Relaxed surfaces of ScZr3C3 (P2/m)

Miller indices refer to the conventional cell with roughly a = 5.8 Å, b = 10.0 Å, c = 11.1 Å, beta = 100.0°. A slab's termination, or an adsorbate's site, needn't be the most stable one. Unless it was free, the lattice is the bulk crystal's, which may come from another functional.

A (001) slab (18 C, 6 Sc and 18 Zr atoms), relaxed in r2SCAN+rVV10 with the first 22 atoms held:
42
Lattice="5.7575 0 0 0 10.0015 0 0 0 24.4623" pbc="T T F"
C 3.821 0 10.23
C 0.951 1.699 10.211
C 3.806 3.342 10.196
C 0.959 5.001 10.189
C 3.806 6.66 10.196
C 0.951 8.302 10.211
Zr 2.904 1.731 11.523
Zr 0.026 3.248 11.526
Zr 0.026 6.754 11.526
Zr 2.904 8.27 11.523
Zr 5.652 0 11.55
Zr 2.784 5.001 11.579
C 4.777 1.66 12.933
C 1.898 3.336 12.933
C 1.898 6.665 12.933
C 4.777 8.342 12.933
Zr 3.901 0 14.315
Zr 0.893 1.731 14.342
Zr 3.771 3.248 14.339
Zr 1.013 5.001 14.286
Zr 3.771 6.754 14.339
Zr 0.893 8.27 14.342
C 0.038 0 7.847
C 2.868 5.001 7.815
Sc 4.858 1.549 8.918
Zr 1.947 3.423 8.931
Zr 1.947 6.578 8.931
Sc 4.858 8.453 8.918
Sc 1.816 0 8.997
Zr 4.653 5.001 8.985
C 5.694 0 15.736
C 2.836 1.692 15.737
C 5.752 3.335 15.701
C 2.856 5.001 15.7
C 5.752 6.666 15.701
C 2.836 8.309 15.737
Sc 1.85 0 16.845
Zr 4.813 5.001 16.841
Sc 4.763 1.676 16.898
Zr 1.898 3.357 16.895
Zr 1.898 6.644 16.895
Sc 4.763 8.326 16.898

A (001) slab (36 C, 12 Sc and 36 Zr atoms), relaxed in r2SCAN+rVV10:
84
Lattice="5.7575 0 0 0 20.003 0 0 0 25.8651" pbc="T T F"
C 2.887 5.013 7.801
C 0.048 19.976 7.858
Sc 4.878 1.538 8.909
Zr 1.965 3.432 8.915
Zr 1.966 6.58 8.916
Sc 4.861 18.432 8.92
Zr 4.672 5.011 8.972
Sc 4.786 8.36 8.998
Sc 4.783 11.688 9.001
Zr 1.873 13.356 8.996
Zr 4.716 14.98 9.046
Zr 1.859 16.632 9.003
Sc 1.828 19.989 8.997
Sc 1.912 10.019 9.069
C 3.852 10.014 10.148
C 0.98 1.712 10.209
C 3.809 3.347 10.151
C 0.988 5.008 10.175
C 3.813 6.672 10.181
C 0.924 8.358 10.155
C 0.945 11.707 10.173
C 3.78 13.342 10.198
C 0.919 15 10.193
C 3.775 16.649 10.151
C 0.988 18.238 10.21
C 3.814 19.991 10.22
Zr 2.909 1.732 11.504
Zr 0.041 3.243 11.504
Zr 0.032 6.754 11.528
Zr 2.903 18.269 11.538
Zr 5.647 19.99 11.546
Zr 2.794 5.013 11.614
Zr 2.895 8.269 11.552
Zr 5.649 10.012 11.56
Zr 2.891 11.745 11.575
Zr 0 13.269 11.574
Zr 2.766 14.993 11.585
Zr 0.002 16.733 11.561
C 4.799 1.657 12.906
C 1.911 3.323 12.905
C 1.899 6.675 12.906
C 4.776 8.35 12.932
C 4.777 18.351 12.934
C 4.755 11.659 12.959
C 1.885 13.324 12.96
C 1.898 16.676 12.959
Zr 3.904 0.01 14.306
Zr 0.906 1.744 14.29
Zr 3.797 3.268 14.291
Zr 1.03 4.992 14.28
Zr 3.794 6.732 14.304
Zr 0.893 8.267 14.327
Zr 3.907 9.988 14.319
Zr 1.002 15.014 14.251
Zr 3.764 16.755 14.337
Zr 0.901 18.271 14.314
Zr 0.887 11.734 14.361
Zr 3.755 13.245 14.362
C 5.739 9.99 15.645
C 5.701 0.012 15.717
C 2.851 1.705 15.692
C 0.016 3.34 15.667
C 2.877 4.998 15.672
C 0.021 6.647 15.714
C 2.808 8.236 15.655
C 2.816 11.714 15.656
C 5.745 13.348 15.714
C 2.808 15.009 15.69
C 5.74 16.673 15.684
C 2.872 18.359 15.711
Sc 1.884 0.017 16.796
Zr 4.838 4.978 16.82
Sc 4.771 1.687 16.864
Zr 1.923 3.355 16.869
Zr 1.937 6.631 16.862
Sc 4.693 8.431 16.945
Sc 1.968 9.988 16.868
Zr 4.881 15.013 16.893
Zr 1.831 16.581 16.949
Sc 4.768 18.361 16.867
Sc 4.676 11.539 16.956
Zr 1.831 13.434 16.95
C 3.748 9.975 18.007
C 0.909 15.015 18.064

A (101) slab (54 C, 18 Sc and 54 Zr atoms), relaxed in r2SCAN+rVV10 with the first 42 atoms held:
126
Lattice="10.0015 0 0 0 13.3278 0 0 0 26.8833" pbc="T T F"
Sc 1.57 4.978 12.2
Sc 8.432 4.978 12.2
Zr 5.001 8.463 12.248
C 3.342 9.987 12.226
C 6.66 9.987 12.226
Zr 5.001 11.706 12.194
Zr 5.001 1.611 12.318
Zr 1.731 1.727 12.253
Zr 8.27 1.727 12.253
C 0 3.312 12.253
C 3.342 3.331 12.285
C 6.66 3.331 12.285
Zr 5.001 4.855 12.264
C 0 6.659 12.256
Sc 1.57 8.34 12.312
Sc 8.432 8.34 12.312
C 0 10.006 12.258
Zr 1.731 11.591 12.259
Zr 8.27 11.591 12.259
C 3.336 13.323 12.256
C 6.665 13.323 12.256
Zr 3.385 3.287 14.542
Zr 6.616 3.287 14.542
Zr 0 10.022 14.516
Zr 3.248 0.057 14.597
Zr 6.754 0.057 14.597
C 1.699 1.665 14.604
C 5.001 1.688 14.61
C 8.302 1.665 14.604
Sc 0 3.199 14.614
C 5.001 4.992 14.603
Sc 0 6.784 14.591
C 1.699 8.318 14.601
C 5.001 8.295 14.595
C 8.302 8.318 14.601
Zr 3.248 9.926 14.609
Zr 6.754 9.926 14.609
C 1.66 11.656 14.603
C 8.342 11.656 14.603
Zr 3.385 6.696 14.663
Zr 6.616 6.696 14.663
Zr 0 13.29 14.69
Zr 5.001 1.742 7.541
Sc 1.53 8.288 7.525
Sc 8.471 8.288 7.525
C 0 0.044 7.616
C 3.396 0.044 7.608
C 6.606 0.044 7.608
Zr 1.774 1.595 7.649
Zr 8.227 1.595 7.649
C 3.327 3.322 7.573
C 6.675 3.322 7.573
C 0 6.629 7.599
C 0 9.925 7.625
Sc 1.558 11.685 7.626
Sc 8.444 11.685 7.626
Zr 5.001 11.882 7.646
Zr 5.001 4.936 7.679
Zr 1.736 5.099 7.658
Zr 8.265 5.099 7.658
C 3.344 6.667 7.667
C 6.658 6.667 7.667
Zr 5.001 8.157 7.66
Zr 0 0.013 9.828
C 1.678 1.664 9.87
C 8.323 1.664 9.87
Zr 3.267 3.389 9.929
Zr 6.734 3.389 9.929
C 1.695 5.01 9.878
C 5.001 5.006 9.921
C 8.307 5.01 9.878
Sc 0 6.553 9.935
Zr 3.387 6.626 9.896
Zr 6.614 6.626 9.896
C 5.001 8.328 9.867
Sc 0 10.11 9.89
C 1.689 11.654 9.904
C 5.001 11.665 9.872
C 8.313 11.654 9.904
Zr 3.243 13.258 9.945
Zr 6.758 13.258 9.945
Zr 0 3.295 9.993
Zr 3.378 10.034 9.961
Zr 6.623 10.034 9.961
Sc 1.575 1.635 16.898
Sc 8.427 1.635 16.898
Zr 5.001 5.117 16.906
C 3.328 6.64 16.946
C 6.673 6.64 16.946
Zr 1.712 8.251 16.931
Zr 8.289 8.251 16.931
Zr 5.001 8.369 16.887
Zr 1.731 11.716 16.923
Zr 8.271 11.716 16.923
C 3.339 0 16.991
C 6.663 0 16.991
Zr 5.001 1.53 16.962
C 0 3.328 16.981
Sc 1.575 5.003 16.985
Sc 8.426 5.003 16.985
C 0 6.684 16.975
C 3.313 9.987 16.981
C 6.689 9.987 16.981
Zr 5.001 11.611 16.977
C 0 13.289 16.969
Sc 0 3.485 19.182
Zr 3.249 6.588 19.188
Zr 6.753 6.588 19.188
Zr 0 6.697 19.194
Zr 3.223 10.031 19.197
Zr 6.779 10.031 19.197
Sc 0 13.121 19.206
Zr 3.397 13.255 19.212
Zr 6.604 13.255 19.212
C 5.001 1.7 19.257
Zr 3.423 3.406 19.322
Zr 6.579 3.406 19.322
C 5.001 4.923 19.301
C 1.743 4.982 19.257
C 8.258 4.982 19.257
C 1.665 8.326 19.283
C 8.337 8.326 19.283
Zr 0 9.945 19.337
C 1.684 11.61 19.274
C 8.317 11.61 19.274
C 5.001 11.706 19.254
